Relaxed structures: amorphous SiO2/HfO2 with an oxide layer of 75% Mg and 25% Hg

Each slab has the added oxide between SiO2 below and HfO2 above. Learned potentials melted, quenched and relaxed it. DFT then relaxed only its middle, for up to 12 steps.

A slab (Hf24Hg2Mg6O104Si24), relaxed in r2SCAN:
160
Lattice="10.5 0 0 0 10.5 0 0 0 28" pbc="T T F"
O 5.09 1.649 5.113
O 2.459 2.173 5.128
O 3.092 10.142 5.095
O 7.808 2.2 5.378
O 2.63 7.328 5.402
Si 3.602 1.123 5.598
O 6.095 4.151 5.639
O 10.441 2.784 5.693
Si 6.279 2.517 5.829
O 2.141 4.635 5.786
O 0.182 6.115 5.848
O 9.418 0.23 5.856
Si 3.26 8.761 5.946
Si 1.507 3.139 6.025
Si 9.194 1.832 6.154
Si 1.749 6.162 6.178
O 4.846 8.746 6.169
O 8.343 5.433 6.285
O 9.32 8.074 6.412
Si 6.777 5.261 6.63
O 6.265 6.781 6.585
O 7.219 9.412 6.708
Si 9.443 6.507 6.784
Si 8.832 9.543 6.809
Si 6.088 8.315 7.075
O 3.617 1.126 7.229
O 6.202 2.205 7.428
O 2.619 8.9 7.423
O 1.699 2.822 7.62
O 8.988 1.961 7.779
O 1.749 6.509 7.786
O 6.53 4.688 8.13
Si 3.077 2.262 8.256
O 9.324 9.931 8.307
O 4.138 3.494 8.356
O 9.465 6.393 8.416
Si 5.746 3.326 8.507
Si 2.61 7.685 8.498
O 5.972 8.357 8.708
O 3.969 6.852 8.812
Si 9.248 0.913 9.044
Mg 2.212 4.888 9.098
O 0.421 4.331 9.171
O 2.783 1.556 9.632
Si 9.83 5.334 9.643
O 0.113 1.341 9.818
Si 5.202 7.385 9.777
O 1.935 8.162 9.865
O 6.107 6.089 10.007
O 5.994 2.968 10.054
O 8.079 0.868 10.176
O 8.401 4.75 10.175
Si 1.511 1.372 10.632
O 3.194 4.56 10.604
Si 7.297 5.633 10.945
O 10.386 6.092 10.996
O 4.888 8.053 11.15
Si 1.467 8.822 11.303
O 1.728 10.42 11.264
O 10.349 8.591 11.412
O 7.999 7.062 11.45
O 5.901 10.453 11.542
Si 7.371 0.689 11.644
O 1.81 2.509 11.746
Si 5.975 3.227 11.67
Si 2.961 3.71 11.893
Si 9.643 7.197 11.903
O 6.598 4.681 12.062
Mg 6.478 8.547 12.096
O 7.025 2.145 12.293
O 4.463 2.993 12.264
O 2.269 8.337 12.594
O 8.185 10.153 12.593
Hg 4.282 0.284 12.784
O 2.446 4.59 13.124
O 9.583 7.163 13.488
O 6.896 8.063 13.924
O 2.793 0.41 14.185
O 4.416 6.1 14.28
Hf 8.767 9.029 14.27
Si 2.98 5.34 14.467
Hf 2.399 8.874 14.531
O 0.307 9.111 14.693
Hg 10.402 2.697 14.773
O 1.935 6.581 14.76
O 4.425 8.866 15.099
Hf 5.67 7.264 15.267
O 3.256 4.032 15.449
Mg 2.778 2.011 15.484
O 7.886 10.2 15.734
O 8.731 7.764 15.909
Hf 0.242 7.234 15.955
Mg 5.675 10.255 16.093
O 4.617 1.498 16.349
Mg 5.015 3.77 16.355
O 2.007 8.367 16.521
O 6.979 3.307 16.635
O 5.812 5.696 16.62
O 0.47 5.462 16.746
O 6.245 8.489 16.98
O 2.122 1.552 17.359
Hf 8.425 9.156 17.417
O 10.302 8.335 17.723
Hf 7.818 2.128 17.876
O 9.24 0.485 17.954
O 6.303 0.562 18.088
O 9.601 3.031 18.094
Hf 3.964 1.487 18.222
Hf 6.867 5.108 18.226
O 8.674 5.663 18.225
O 4.261 3.497 18.27
O 3.621 7.079 18.547
Hf 1.836 8.427 18.47
O 3.823 9.862 18.458
Hf 0.472 1.53 18.575
Hf 10.47 4.936 18.555
Hf 5.108 8.31 18.693
O 6.81 9.996 19.004
Mg 3.35 5.098 19.075
O 6.961 3.294 19.208
O 1.345 3.379 19.181
O 1.264 6.533 19.167
O 6.423 6.802 19.203
O 1.262 10.256 19.187
O 5.202 1.502 20.793
O 10.452 1.508 20.781
O 5.197 4.997 20.795
O 10.448 5.003 20.782
O 5.199 8.493 20.794
O 10.45 8.505 20.783
O 2.481 1.502 20.977
O 7.73 1.5 20.987
O 2.477 5.006 20.979
O 7.724 4.997 20.995
O 2.479 8.505 20.979
O 7.728 8.5 20.99
Hf 6.613 3.248 21.282
Hf 1.364 3.253 21.26
Hf 6.613 6.749 21.281
Hf 1.363 6.754 21.263
Hf 6.616 10.25 21.277
Hf 1.364 10.254 21.263
Hf 3.948 1.501 22.374
Hf 9.205 1.501 22.372
Hf 3.946 5.002 22.375
Hf 9.205 4.999 22.373
Hf 3.946 8.501 22.375
Hf 9.203 8.501 22.373
O 0 3.254 22.739
O -0.001 6.752 22.74
O 5.242 10.25 22.744
O 10.498 10.256 22.738
O 5.243 3.248 22.754
O 8.058 3.248 22.807
O 2.801 3.253 22.79
O 5.244 6.746 22.754
O 2.801 6.755 22.794
O 8.059 6.752 22.803
O 2.8 10.252 22.797
O 8.057 10.252 22.803

A slab (Hf24Hg2Mg6O104Si24), relaxed in r2SCAN:
160
Lattice="10.5 0 0 0 10.5 0 0 0 28" pbc="T T F"
O 4.387 8.602 5.169
O 2.157 7.042 5.309
O 7.006 9.18 5.334
O 1.742 9.541 5.387
O 4.971 0.527 5.579
O 9.665 8.575 5.597
Si 2.89 8.423 5.744
Si 5.517 9.542 5.886
O 5.868 2.868 6.024
O 2.182 4.626 6.049
O 10.315 5.756 5.989
O 10.125 0.453 6.117
O 7.888 6.806 6.093
O 8.047 4.34 6.193
Si 8.16 8.385 6.168
Si 0.329 9.527 6.207
O 3.144 2.26 6.332
Si 1.388 6 6.286
Si 4.702 1.822 6.49
O 0.4 2.81 6.507
Si 8.85 5.644 6.657
Si 1.938 3.24 6.812
Si 7.188 3.207 6.915
Si 9.874 1.693 7.088
O 8.286 2.009 7.071
O 3.113 8.473 7.361
O 5.635 9.435 7.499
O 0.643 9.047 7.744
O 1.496 6.551 7.818
O 8.072 8.752 7.762
O 4.987 1.571 8.083
O 8.966 5.626 8.281
Si 1.843 8.073 8.286
O 1.97 3.516 8.396
O 6.578 3.609 8.385
O 10.328 1.296 8.573
Si 6.776 9.222 8.626
Si 5.491 2.69 9.162
O 7.29 10.447 9.549
O 6.13 8.105 9.628
Si 2.585 2.888 9.742
O 4.134 3.353 9.697
Si 9.52 6.036 9.768
O 2.021 1.358 9.915
O 1.816 8.232 9.885
O 9.692 7.652 10.01
Si 0.397 1.091 10.071
O 0.486 5.457 10.208
O 6.127 2.04 10.473
O 0.105 10.101 10.622
O 8.418 5.403 10.733
Si 0.393 8.509 10.708
Si 6.537 0.547 10.862
O 10.186 2.137 11.118
O 2.057 3.55 11.081
Si 5.512 8.444 11.098
O 5.249 10.062 11.113
Si 1.341 4.925 11.492
O 4.277 7.59 11.607
O 6.081 4.693 11.777
Si 7.628 4.91 12.047
O 2.532 5.779 12.097
O 7.339 0.686 12.232
Mg 4.506 5.653 12.246
O 0.693 8.018 12.22
O 6.72 8.144 12.166
Si 9.903 3.02 12.465
O 8.34 3.492 12.547
O 0.229 4.437 12.585
Mg 2.593 7.642 12.629
O 7.864 6.068 13.201
Hg 6.074 2.208 13.444
Si 6.715 7.188 13.524
Mg 7.811 9.862 13.526
O 9.708 9.64 13.749
O 10.433 2.253 13.797
O 5.399 6.37 14.015
Hf 0.135 7.896 14.377
O 2.222 10.394 14.438
O 1.994 7.284 14.493
O 7.044 8.335 14.588
Hg 4.152 3.459 14.655
Hf 0.341 0.461 14.757
O 7.318 0.618 15.024
Mg 0.932 3.471 15.246
O 2.448 4.681 15.179
O 9.631 6.542 15.28
Mg 5.934 5.964 16.031
O 1.488 1.666 16.061
O 0.326 9.13 16.063
Mg 6.603 9.513 16.087
Hf 3.063 0.242 16.291
O 9.583 1.174 16.271
Si 7.961 1.364 16.33
Hf 2.622 6.398 16.304
O 7.701 2.915 16.578
O 4.919 4.449 16.602
O 2.609 8.608 16.699
O 4.027 1.944 16.831
O 4.842 9.829 16.847
O 4.496 7 16.883
O 7.993 8.374 16.981
O 0.363 3.687 17.076
O 7.46 5.552 17.176
Hf 9.109 6.684 17.205
O 0.849 6.62 17.394
O 7.339 0.456 17.541
Hf 0.528 1.662 17.929
O 2.853 5.122 18.006
O 2.018 0.133 18.052
Hf 4.156 3.423 18.131
Hf 4.369 8.501 18.245
Hf 0.969 8.853 18.162
Hf 7.871 3.882 18.338
O 9.999 10.408 18.489
Hf 0.945 4.74 18.598
Hf 8.183 9.501 18.592
O 9.45 5.271 18.694
O 9.466 2.604 18.947
O 2.19 2.776 18.879
O 6.043 3.078 18.914
O 9.619 7.954 18.89
O 6.186 8.238 18.942
O 2.572 7.917 19.032
O 0.795 3.961 20.57
O 4.296 3.962 20.572
O 7.798 3.959 20.571
O 0.804 9.212 20.566
O 4.303 9.207 20.567
O 7.797 9.211 20.569
O 0.796 1.436 20.764
O 4.299 1.434 20.757
O 7.794 1.433 20.762
O 0.793 6.685 20.765
O 4.297 6.682 20.768
O 7.801 6.681 20.759
Hf 2.546 7.798 21.05
Hf 9.546 7.801 21.05
Hf 2.547 2.551 21.05
Hf 6.046 2.553 21.052
Hf 9.545 2.551 21.052
Hf 6.05 7.799 21.051
Hf 4.299 10.463 22.149
Hf 0.792 5.213 22.156
Hf 4.294 5.213 22.157
Hf 7.797 5.215 22.154
Hf 0.798 10.463 22.151
Hf 7.796 10.465 22.153
O 2.544 3.917 22.526
O 6.044 3.921 22.527
O 9.544 3.921 22.526
O 2.551 9.167 22.521
O 6.05 9.17 22.523
O 9.551 9.174 22.518
O 2.551 1.109 22.574
O 6.045 1.114 22.58
O 9.545 1.114 22.579
O 2.54 6.36 22.58
O 6.049 6.362 22.578
O 9.543 6.365 22.585

A slab (Hf24Hg2Mg6O104Si24), relaxed in r2SCAN:
160
Lattice="10.5 0 0 0 10.5 0 0 0 28" pbc="T T F"
O 1.002 2.716 5.311
O 2.278 7.878 5.332
O 2.104 0.169 5.373
O 9.487 4.816 5.428
O 1.642 5.239 5.439
O 3.65 2.209 5.576
O 10.461 9.365 5.635
Si 2.14 1.703 5.925
Si 0.465 4.179 5.853
Si 1.547 9.244 5.914
O 4.192 6.049 6.018
Si 2.596 6.413 6.037
O 9.032 7.354 6.018
O 7.857 9.764 5.981
O 6.905 5.936 6.076
O 5.622 3.816 6.175
O 6.033 1.217 6.347
Si 8.516 5.862 6.289
Si 9.152 8.893 6.447
Si 4.952 2.414 6.523
Si 5.515 5.344 6.69
Si 6.982 0.121 7.05
O 0.287 3.91 7.443
O 1.738 9.137 7.518
O 2.01 1.713 7.561
O 2.138 6.531 7.592
O 8.753 5.523 7.853
O 6.092 9.52 7.88
O 8.085 0.843 8.033
O 4.447 2.524 8.074
O 9.304 9.105 8.082
O 5.449 5.414 8.326
O 3.814 0.083 8.441
Si 2.284 7.912 8.415
Si 9.769 4.477 8.543
Si 3.244 1.565 8.604
O 3.886 8.082 8.663
Si 4.805 9.402 8.851
Si 8.905 10.332 9.067
O 9.194 3.255 9.392
O 0.114 5.394 9.603
O 6.688 3.533 9.736
O 1.379 7.808 9.726
Si 5.623 4.741 9.801
O 10.1 0.487 9.987
O 2.702 2.039 10.05
O 5.178 9.544 10.419
O 8.043 9.932 10.376
Si 8.051 3.161 10.53
O 4.255 4.144 10.465
Si 0.726 6.556 10.509
O 5.055 1.682 11.022
Si 3.795 2.707 11.043
O 6.17 5.755 10.97
O 8.035 1.758 11.27
Si 9.129 0.413 11.39
O 1.962 5.918 11.351
O 10.089 7.177 11.47
Si 5.069 0.153 11.575
O 8.34 4.399 11.606
Si 7.196 5.418 12.204
O 10.087 1.292 12.507
O 9.142 9.464 12.522
O 3.714 10.448 12.459
O 3.201 2.846 12.553
Si 9.134 7.841 12.574
O 6.266 0.038 12.654
O 7.786 6.887 12.658
Mg 0.657 2.948 12.787
Si 2.193 5.985 12.951
O 1.941 7.531 13.433
O 6.543 4.568 13.457
O 1.171 4.864 13.543
O 3.723 5.75 13.473
Mg 4.618 4.016 13.677
Mg 3.501 8.844 13.669
O 9.811 7.442 14.082
Si 6.02 0.565 14.172
Hf 2.996 1.206 14.158
O 1.942 10.067 14.199
Mg 9.38 0.937 14.296
O 5.071 1.956 14.371
O 1.445 2.28 14.442
O 7.436 1.071 14.689
Mg 7.378 3.149 14.792
O 4.983 9.899 14.763
Hf 0.951 8.571 14.927
Mg 1.825 4.023 15.138
O 9.276 2.869 15.214
O 9.893 9.856 15.344
O 3.753 3.958 15.575
Hg 8.74 6.749 15.656
O 2.952 8.336 15.832
Hg 4.085 6.263 15.855
O 3.3 1.028 16.318
O 6.363 3.746 16.455
Hf 4.699 2.572 16.803
O 0.927 4.237 16.784
O 5.461 7.905 16.782
Hf 4.392 9.62 16.791
O 5.737 0.761 16.903
O 0.461 8.089 16.871
O 0.686 1.004 16.999
Hf 9.978 2.782 17.045
O 7.759 6.304 17.312
Hf 9.838 9.935 17.326
O 8.72 1.182 17.647
O 2.989 6.204 17.931
O 8.065 9.259 17.996
O 8.829 3.908 18.145
O 3.258 2.832 18.241
Hf 7.021 4.432 18.263
Hf 6.698 7.762 18.323
O 2.979 9.643 18.258
Hf 6.992 0.667 18.424
Hf 2.077 1.07 18.359
Hf 1.789 7.815 18.368
Hf 1.91 4.553 18.463
O 6.005 2.587 18.765
O 0.743 2.662 18.926
O 5.859 6.022 18.943
O 0.535 9.624 18.934
O 5.679 9.567 18.854
O 0.675 6.146 18.954
O 1.783 0.864 20.533
O 7.03 0.86 20.521
O 1.786 4.362 20.54
O 7.033 4.367 20.523
O 1.783 7.857 20.533
O 7.031 7.859 20.528
O 4.503 0.853 20.721
O 9.759 0.863 20.723
O 4.509 4.356 20.73
O 9.76 4.359 20.727
O 4.507 7.853 20.727
O 9.758 7.861 20.721
Hf 0.377 2.611 21.021
Hf 5.62 2.605 21.005
Hf 0.377 6.11 21.018
Hf 5.626 6.106 21.015
Hf 0.374 9.61 21.012
Hf 5.621 9.605 21.01
Hf 3.039 0.852 22.118
Hf 8.286 0.859 22.107
Hf 3.042 4.353 22.123
Hf 8.287 4.359 22.11
Hf 3.039 7.851 22.118
Hf 8.29 7.86 22.11
O 1.747 2.604 22.496
O 4.191 2.599 22.54
O 6.995 2.612 22.472
O 9.435 2.608 22.542
O 1.747 6.112 22.495
O 4.191 6.101 22.545
O 6.997 6.111 22.489
O 9.436 6.112 22.536
O 1.747 9.609 22.484
O 4.19 9.602 22.543
O 6.995 9.616 22.479
O 9.436 9.61 22.535

A slab (Hf24Hg2Mg6O104Si24), relaxed in r2SCAN:
160
Lattice="10.5 0 0 0 10.5 0 0 0 28" pbc="T T F"
O 3.56 4.599 5.027
O 1.228 3.155 5.23
O 6.222 5.467 5.281
O 5.62 2.829 5.353
O 1.014 5.761 5.38
O 0.452 0.403 5.624
O 6.392 0.08 5.738
Si 5.069 4.354 5.673
Si 2.032 4.522 5.679
O 8.871 6.285 5.695
O 6.923 8.059 5.802
O 0.21 8.219 5.885
Si 7.275 6.494 6.036
Si 0.953 1.858 6.191
Si 10.4 6.647 6.181
Si 6.131 1.59 6.305
Si 7.186 9.444 6.617
Si 10.399 9.663 6.557
O 8.786 9.761 6.728
O 2.431 1.623 6.8
O 7.603 1.926 6.864
O 10.278 2.245 7.245
O 4.848 4.446 7.28
O 2.263 4.556 7.291
O 5.017 1.381 7.459
O 8.531 4.134 7.62
O 7.056 6.276 7.628
Si 8.781 2.547 7.752
O 0.083 6.417 7.791
Si 3.51 1.493 7.992
O 0.661 9.747 8.003
Si 3.548 4.322 8.249
O 6.623 9.384 8.152
Si 7.683 5.137 8.559
O 3.064 0.186 8.802
O 3.448 2.837 8.897
Si 10.379 5.614 9.222
Si 1.51 10.398 9.231
O 8.287 2.276 9.341
O 3.623 5.377 9.437
O 0.188 4.011 9.481
O 8.792 5.819 9.542
O 6.704 4.385 9.626
O 0.988 1.369 9.69
Si 6.62 8.858 9.678
O 6.039 7.427 9.906
O 0.709 6.513 10.267
O 1.563 9.169 10.258
Mg 5.279 5.79 10.383
Si 7.353 3.045 10.467
O 6.18 10.131 10.541
Si 0.73 2.783 10.553
Hg 8.788 8.644 10.863
O 5.99 2.39 11.024
Si 1.273 7.813 11.118
Mg 2.701 5.182 11.234
O 1.875 3.497 11.359
Hg 4.468 10 11.524
O 10.181 2.139 11.635
O 2.621 7.141 11.665
O 8.147 3.538 11.79
O 4.626 4.574 11.837
O 0.083 8.293 12.143
Si 5.004 2.988 12.207
O 3.89 1.854 12.441
Si 9.202 2.721 12.799
O 5.446 7.528 12.81
O 2.89 9.759 12.765
Mg 3.431 7.853 13.301
O 8.434 1.526 13.614
O 5.731 3.279 13.64
Mg 5.199 5.382 13.682
Hf 2.796 0.926 13.937
O 9.983 3.642 13.861
Mg 0.396 8.976 13.989
O 3.408 5.968 14.145
Si 6.034 8.103 14.215
O 1.591 7.577 14.34
O 7.038 9.361 14.398
O 0.918 1.332 14.539
O 2.969 2.951 14.779
O 6.657 6.643 14.779
O 4.631 8.484 14.971
Hf 8.052 0.445 15.196
Hf 1.014 3.334 15.158
Si 2.268 6.388 15.205
O 4.247 0.71 15.264
O 2.002 9.745 15.313
O 9.725 9.814 15.273
Hf 4.93 2.734 15.488
O 1.268 5.219 15.624
O 5.211 4.782 15.727
O 6.593 1.656 16.22
Si 6.283 5.883 16.198
Hf 0.586 0.319 16.525
Hf 3.725 9.468 16.481
O 2.789 7.095 16.591
O 9.212 1.212 16.862
O 7.478 5.033 16.854
O 0.944 2.485 16.991
O 5.848 7.091 17.144
O 9.436 6.758 17.257
O 4.486 2.682 17.444
O 2.519 0.453 17.465
O 5.547 9.991 17.586
Si 8.586 5.548 17.919
O 0.381 9.455 18.107
Hf 5.899 1.345 18.189
O 9.395 4.202 18.29
O 2.505 4.405 18.34
O 3.646 8.677 18.404
Hf 2.629 2.439 18.488
Hf 2.607 6.347 18.465
Hf 9.535 2.301 18.582
Hf 9.546 8.087 18.717
Hf 5.789 8.196 18.724
O 7.714 8.891 18.712
O 7.714 1.557 19.131
Mg 2.193 9.765 19.131
O 7.919 6.329 19.208
O 0.806 6.823 19.243
O 4.157 1.206 19.314
O 0.799 1.478 19.261
O 4.411 6.516 19.295
O 2.503 2.654 20.858
O 6.005 2.658 20.855
O 9.497 2.661 20.859
O 2.519 7.903 20.851
O 6.012 7.907 20.851
O 9.505 7.908 20.858
O 2.508 0.128 21.047
O 6.012 0.131 21.046
O 9.51 0.131 21.049
O 2.511 5.376 21.051
O 6.011 5.379 21.053
O 9.511 5.382 21.061
Hf 0.759 1.244 21.34
Hf 4.259 1.245 21.336
Hf 7.759 1.25 21.338
Hf 0.763 6.492 21.341
Hf 4.263 6.494 21.337
Hf 7.76 6.498 21.343
Hf 2.509 3.908 22.443
Hf 6.008 3.908 22.443
Hf 9.507 3.909 22.448
Hf 2.513 9.156 22.436
Hf 6.012 9.159 22.435
Hf 9.511 9.161 22.441
O 0.753 2.612 22.814
O 4.258 2.614 22.81
O 7.752 2.616 22.816
O 0.768 7.862 22.808
O 4.267 7.865 22.809
O 7.757 7.867 22.815
O 0.763 5.054 22.873
O 4.257 5.058 22.869
O 7.758 5.059 22.873
O 0.761 10.303 22.866
O 4.26 10.307 22.861
O 7.762 10.31 22.863

A slab (Hf24Hg2Mg6O104Si24), relaxed in r2SCAN:
160
Lattice="10.5 0 0 0 10.5 0 0 0 28" pbc="T T F"
O 8.038 7.598 5.159
O 1.297 8.131 5.245
O 9.515 9.741 5.182
O 1.598 0.231 5.409
O 1.614 5.299 5.362
O 8.597 4.931 5.545
O 6.602 9.758 5.638
O 2.584 2.646 5.659
Si 0.568 9.525 5.742
Si 8.099 9.102 5.789
O 4.185 0.449 6.12
Si 8.619 6.443 6.123
Si 1.216 6.733 6.086
Si 2.69 1.112 6.242
O 0.085 3.268 6.157
Si 1.607 3.85 6.167
O 10.165 6.702 6.525
Si 9.147 3.828 6.621
O 7.977 2.748 6.787
Si 5.559 10.349 6.778
O 2.138 6.81 7.421
O 8.351 9.051 7.401
O 0.426 9.484 7.369
O 6.371 1.012 7.525
O 7.773 6.522 7.496
O 2.039 4.202 7.685
O 2.243 1.185 7.811
O 9.152 0.88 7.987
Si 7.746 1.691 7.982
O 5.19 9.317 8.01
O 9.245 4.48 8.129
Si 9.56 9.828 8.156
Si 2.451 5.575 8.433
Si 8.066 5.465 8.677
O 4.051 5.562 8.679
O 6.657 4.666 8.756
Si 2.36 1.183 9.41
O 7.499 2.218 9.481
Si 5.338 5.189 9.598
O 9.537 9.12 9.587
Si 4.898 9.78 9.588
O 3.659 0.275 9.69
O 1.727 5.896 9.838
O 2.592 2.691 9.957
O 1.093 0.463 10.142
O 8.776 5.915 10.086
O 6.132 0.097 10.26
O 6.162 6.442 10.292
Si 7.162 1.252 10.736
O 4.69 4.244 10.743
O 1.635 8.481 10.687
O 4.553 8.604 10.656
O 8.513 0.445 11.134
Si 1.665 6.919 11.096
Si 8.971 9.413 11.06
Si 3.39 3.296 11.259
O 7.761 8.383 11.372
Si 1.183 9.89 11.412
Si 9.399 5.596 11.564
Si 6.922 7.013 11.599
O 0.25 6.489 11.841
O 4.188 2.115 11.956
O 3.038 6.86 11.992
O 6.983 2.109 12.055
O 9.726 4.147 12.134
Si 4.253 7.945 12.13
O 10.229 9.424 12.058
O 2.311 4.047 12.207
O 8.028 6.08 12.452
O 2.039 0.026 12.561
O 5.665 7.238 12.575
Mg 3.844 0.488 12.891
Mg 8.789 2.643 13.009
Mg 5.583 3.05 13.116
O 4.034 8.978 13.352
Mg 0.794 4.274 13.536
O 4.352 4.495 13.765
O 7.351 3.458 14.059
O 4.989 1.571 14.305
Hg 6.847 0.433 14.447
O 10.272 2.707 14.451
Hg 7.144 8.37 14.517
Hf 7.901 5.093 14.829
O 1.982 5.538 14.801
Si 3.244 4.52 14.935
O 6.42 6.384 14.996
O 2.551 2.986 15.054
O 9.833 5.501 15.099
Mg 3.483 8.528 15.233
Hf 3.784 1.588 15.919
O 4.326 10.163 15.971
Hf 0.468 2.338 16.241
O 4.056 4.769 16.357
O 1.923 0.782 16.542
Hf 0.609 6.157 16.545
O 1.967 7.976 16.502
O 9.835 0.591 16.564
O 7.244 4.577 16.655
O 4.578 7.695 16.683
O 9.925 7.913 16.681
O 6.922 0.569 16.801
O 1.266 4.19 16.978
O 7.057 7.806 17.039
Hf 5.77 6.046 17.098
Hf 0.518 9.557 17.153
Hf 5.756 9.437 17.322
O 9.504 2.761 17.645
O 4.042 2.377 17.678
O 9.582 5.851 18.034
Hf 8.36 0.845 18.161
Hf 2.92 4.198 18.235
Hf 8.324 4.214 18.344
Hf 3.178 7.734 18.299
Hf 8.589 7.72 18.313
Mg 2.958 0.705 18.531
O 4.329 5.931 18.542
O 1.799 6.122 18.586
O 4.299 9.479 18.615
O 9.569 9.558 18.56
O 1.76 9.443 18.748
O 7.244 2.507 18.843
O 7.067 5.993 18.8
O 1.84 2.539 18.855
O 7.106 9.591 18.854
O 3.011 0.771 20.431
O 8.261 0.771 20.435
O 3.008 4.271 20.433
O 8.261 4.271 20.437
O 3.011 7.771 20.43
O 8.262 7.77 20.435
O 0.482 0.771 20.623
O 5.733 0.771 20.627
O 0.481 4.272 20.628
O 5.731 4.269 20.627
O 0.482 7.771 20.627
O 5.735 7.77 20.626
Hf 1.597 2.522 20.914
Hf 6.848 2.521 20.919
Hf 1.596 6.022 20.914
Hf 6.848 6.019 20.918
Hf 1.598 9.521 20.912
Hf 6.849 9.52 20.917
Hf 4.261 0.769 22.017
Hf 9.514 0.769 22.018
Hf 4.26 4.268 22.018
Hf 9.511 4.27 22.021
Hf 4.261 7.769 22.014
Hf 9.512 7.771 22.02
O 0.159 2.519 22.441
O 2.966 2.522 22.389
O 5.408 2.52 22.444
O 8.217 2.523 22.394
O 0.158 6.021 22.442
O 2.965 6.025 22.388
O 5.406 6.018 22.439
O 8.215 6.022 22.393
O 0.159 9.521 22.44
O 2.966 9.524 22.387
O 5.408 9.519 22.44
O 8.217 9.523 22.392

A slab (Hf24Hg2Mg6O104Si24), relaxed in r2SCAN:
160
Lattice="10.5 0 0 0 10.5 0 0 0 28" pbc="T T F"
O 10.174 3.996 5.043
O 0.719 6.55 5.111
O 10.313 9.225 5.204
O 7.575 3.194 5.345
O 9.475 1.37 5.434
O 2.319 4.42 5.422
O 6.128 1.006 5.521
O 4.923 3.544 5.696
Si 0.816 5 5.676
Si 9.132 2.937 5.752
Si 0.765 8.012 5.815
O 2.261 8.677 5.875
Si 6.217 2.586 6.022
O 4.152 6.164 5.964
Si 10.264 0.127 6.088
O 5.412 8.695 6.098
Si 3.755 4.588 6.194
O 3.888 0.28 6.274
O 1.303 0.606 6.304
Si 5.433 10.312 6.415
Si 2.505 10.096 6.677
Si 4.936 7.294 6.84
O 0.504 5.069 7.274
O 6.242 6.45 7.287
O 9.269 3.171 7.356
O 0.287 7.834 7.359
O 6.409 2.52 7.647
O 9.679 10.195 7.551
O 8.171 8.088 7.709
O 3.454 4.271 7.758
O 6.099 10.469 7.898
Si 9.75 4.507 8.141
O 4.032 7.667 8.145
Si 9.619 8.668 8.109
O 8.523 5.543 8.267
Si 7.463 6.754 8.28
O 2.544 9.824 8.269
Si 6.594 1.3 8.709
Si 3.35 8.721 9.128
Si 3.586 4.234 9.374
O 7.831 1.647 9.648
O 10.187 4.009 9.564
O 2.609 2.943 9.73
O 9.795 8.675 9.73
O 6.831 7.005 9.775
O 5.371 1.408 9.866
O 5.064 4.133 9.89
O 4.522 9.405 9.995
O 2.833 5.47 10.187
O 2.351 8.035 10.159
Mg 9.447 2.606 10.504
Mg 6.437 3.047 10.563
Si 4.631 0.285 10.784
O 0.395 6.51 10.772
Si 2.011 6.629 10.869
Si 2.393 2.25 11.135
Si 9.96 7.802 11.088
O 3.145 0.797 11.176
Si 6.99 6.996 11.382
O 0.799 1.984 11.552
O 8.146 3.446 11.718
O 8.521 7.392 11.672
O 5.571 0.069 12.073
O 6.622 5.571 12.051
O 6.006 8.002 12.21
O 3.132 3.135 12.305
O 0.229 8.557 12.333
O 2.303 6.912 12.517
O 5.875 3.108 12.592
Si 7.167 4.198 12.711
Si 5.853 9.36 13.117
Si 4.394 2.912 13.315
Si 0.945 7.499 13.39
Hg 0.975 1.315 13.466
O 10.419 6.28 13.66
O 4.14 1.468 13.979
O 4.495 9.115 14.048
O 7.172 9.622 13.966
Mg 3.76 7.141 14.13
O 7.727 4.551 14.19
O 4.468 4.116 14.368
O 1.535 8.256 14.704
Hf 9.652 5.022 14.986
O 2.43 5.904 15.124
O 0.299 3.467 15.243
Hf 3.542 0.042 15.267
Hg 8.155 0.269 15.336
O 1.588 0.822 15.289
O 5.156 6.594 15.589
Mg 6.632 5.221 15.796
Hf 3.699 4.721 16.078
O 10.173 6.471 16.303
O 4.551 1.034 16.572
Hf 1.548 7.125 16.587
O 9.324 1.368 16.696
O 8.37 4.877 16.66
Hf 0.948 2.32 16.846
O 3.418 9.003 16.786
O 5.463 4.202 17.049
O 8.745 9.187 17.042
O 2.813 3.164 17.093
O 3.346 6.237 17.398
Hf 4.939 7.63 17.429
Mg 10.335 10.092 17.574
O 1.444 0.667 17.945
O 1.052 8.572 17.95
O 6.079 9.155 17.956
Hf 4.5 2.158 18.151
O 10.291 3.257 18.161
Hf 9.582 5.61 18.178
O 1.026 5.752 18.215
O 6.364 6.42 18.229
O 6.515 2.432 18.421
Hf 8.534 2.223 18.518
Hf 7.856 8.978 18.7
Hf 2.629 9.515 18.726
Hf 6.267 4.647 18.933
Mg 2.724 5.564 19.054
O 8.906 0.348 19.206
O 3.888 0.582 19.241
O 8.318 4.182 19.243
O 8.97 7.301 19.193
O 3.76 7.787 19.235
O 4.257 4.07 19.302
O 2.462 2.253 20.921
O 7.713 2.256 20.925
O 2.454 5.739 20.923
O 7.704 5.739 20.925
O 2.461 9.243 20.922
O 7.713 9.243 20.923
O 4.987 2.248 21.118
O 10.236 2.245 21.115
O 4.98 5.747 21.124
O 10.23 5.742 21.12
O 4.983 9.244 21.119
O 10.237 9.24 21.112
Hf 3.872 0.498 21.407
Hf 9.123 0.492 21.405
Hf 3.866 3.996 21.41
Hf 9.113 3.992 21.411
Hf 3.866 7.495 21.411
Hf 9.118 7.491 21.408
Hf 1.204 2.244 22.503
Hf 6.455 2.248 22.508
Hf 1.199 5.74 22.507
Hf 6.45 5.745 22.511
Hf 1.203 9.24 22.503
Hf 6.453 9.245 22.505
O 0.056 0.49 22.93
O 2.494 0.496 22.871
O 5.306 0.496 22.933
O 7.746 0.497 22.872
O 0.049 3.991 22.937
O 2.49 3.994 22.881
O 5.299 3.996 22.939
O 7.74 3.996 22.886
O 0.052 7.493 22.935
O 2.491 7.493 22.878
O 5.302 7.5 22.94
O 7.743 7.493 22.876
